Relaxed surfaces of ZnSAlAs2Ga (P3m1)

Miller indices refer to the conventional cell with roughly a = 4.0 Å, c = 9.7 Å. A slab's termination, or an adsorbate's site, needn't be the most stable one. Unless it was free, the lattice is the bulk crystal's, which may come from another functional.

A (11-20) slab (6 Al, 12 As, 6 Ga, 6 S and 6 Zn atoms), relaxed in r2SCAN:
36
Lattice="6.86 0 0 0 9.6302 0 0 0 23.8416" pbc="T T F"
As 4.663 3.879 6.671
As 0.085 7.165 6.682
S 2.223 0.856 7.058
Al 2.573 3.013 7.44
Ga 4.858 6.217 7.378
Zn 0.184 9.391 7.518
Al 5.615 3.169 8.817
Ga 1.046 6.473 8.834
Zn 3.39 0.042 8.937
As 3.357 7.265 8.947
S 5.641 0.872 9.034
As 1.043 4.003 8.979
S 2.217 0.872 10.93
As 4.511 3.963 10.87
As 6.809 7.263 10.893
Zn 6.798 0.045 11.001
Al 2.208 3.172 10.974
Ga 4.51 6.441 10.957
Zn 3.368 0.045 12.841
S 5.647 0.872 12.911
Al 5.638 3.172 12.868
Ga 1.08 6.441 12.885
As 3.379 7.263 12.949
As 1.081 3.963 12.972
S 2.211 0.872 14.807
Zn 6.82 0.042 14.904
As 4.473 4.003 14.862
As 6.787 7.265 14.894
Al 2.185 3.169 15.025
Ga 4.476 6.473 15.008
Zn 3.614 9.391 16.324
Al 6.004 3.013 16.401
Ga 1.428 6.217 16.464
S 5.653 0.856 16.783
As 1.233 3.879 17.17
As 3.516 7.165 17.16

A (01-14) slab (6 Al, 12 As, 6 Ga, 6 S and 6 Zn atoms), relaxed in r2SCAN with the first 12 atoms held:
36
Lattice="3.9606 0 0 0 16.7625 0 0 0 23.883" pbc="T T F"
Ga 0 0.016 10.943
As 1.98 1.425 10.926
Zn 0 5.615 10.926
S 1.98 7.023 10.911
Al 0 11.15 11.001
As 1.98 12.55 10.997
Ga 1.98 2.823 12.914
As 0 4.232 12.897
Zn 1.98 8.423 12.896
S 0 9.83 12.882
Al 1.98 13.958 12.972
As 0 15.357 12.968
As 1.98 7.022 6.824
As 1.98 12.694 6.755
S 1.98 1.624 6.921
Zn 0 0.53 7.424
Ga 0 11.524 7.435
Al 0 5.877 7.512
Zn 1.98 2.774 8.911
Al 1.98 8.269 8.947
Ga 1.98 13.974 8.898
As 0 15.398 8.92
S 0 4.206 8.99
As 0 9.69 9.035
S 1.98 12.542 14.791
As 1.98 7.037 14.862
Al 0 -0.001 14.981
As 1.98 1.405 14.997
Ga 0 5.61 14.964
Zn 0 11.098 14.964
Zn 1.98 14.287 16.266
Ga 1.98 8.851 16.45
Al 1.98 3.284 16.527
S 0 15.335 16.804
As 0 10.038 17.133
As 0 4.463 17.174

A (01-13) slab (5 Al, 10 As, 5 Ga, 5 S and 5 Zn atoms), relaxed in r2SCAN with the first 10 atoms held:
30
Lattice="3.9606 0 0 -1.9803 14.0935 0 0 0 24.9925" pbc="T T F"
Zn 1.98 2.505 10.809
S 0 3.9 10.991
Al 1.98 7.975 11.658
As 0 9.361 11.849
Ga 1.98 13.556 12.387
As 1.98 0.86 12.567
Zn 0 5.009 13.153
S 1.98 6.405 13.335
Al 0 10.479 14.001
As 1.98 11.866 14.193
As 0 4.552 6.915
Al 1.98 3.351 7.413
As 0 10.047 7.599
Ga 1.98 8.789 8.106
S 1.98 1.411 8.553
Zn 0 0.192 8.944
Al 0 5.422 9.252
As 1.98 6.804 9.495
Ga 0 10.943 9.929
As 1.98 12.341 10.22
Ga 1.98 1.865 14.908
As 0 3.311 14.858
Zn 1.98 7.413 15.629
S 0 8.834 15.597
Al 1.98 13.136 16.383
Ga 0 4.901 16.678
As 1.98 0.376 16.794
Zn 0 10.45 17.283
As 1.98 5.962 17.546
S 1.98 11.357 17.927

A (11-22) slab (6 Al, 12 As, 6 Ga, 6 S and 6 Zn atoms), relaxed in r2SCAN with the first 14 atoms held:
36
Lattice="6.86 0 0 0 10.4129 0 0 0 24.5905" pbc="T T F"
As 1.143 2.878 10.295
Zn 0 8.907 10.633
S 2.287 9.666 10.945
Ga 1.143 5.166 11.236
As 3.43 5.927 11.549
Al 2.287 1.378 11.819
As 4.573 2.125 12.126
Zn 3.43 8.154 12.464
S 5.717 8.913 12.777
Ga 4.573 4.413 13.067
As 0 5.174 13.38
Al 5.717 0.625 13.65
As 1.143 1.371 13.958
Zn 0 7.401 14.296
S 2.384 0.757 7.294
As 3.629 7.361 7.586
Zn 0.535 9.827 7.688
Ga 1.305 7.571 7.957
As 4.761 3.677 8.17
Al 2.701 2.578 8.483
Zn 3.561 9.544 8.615
S 5.698 0.034 9.223
Ga 4.493 5.865 9.283
As 6.809 6.64 9.751
Al 5.667 2.236 9.892
S 2.254 8.245 14.699
Ga 1.09 3.597 14.99
As 3.453 4.456 15.32
Al 2.096 10.369 15.616
Zn 3.792 6.802 15.675
As 4.398 0.67 15.762
Ga 4.993 2.925 16.376
S 5.827 7.538 16.478
Al 6.007 9.729 16.825
As 0.318 2.974 17.345
As 0.968 0.557 17.752
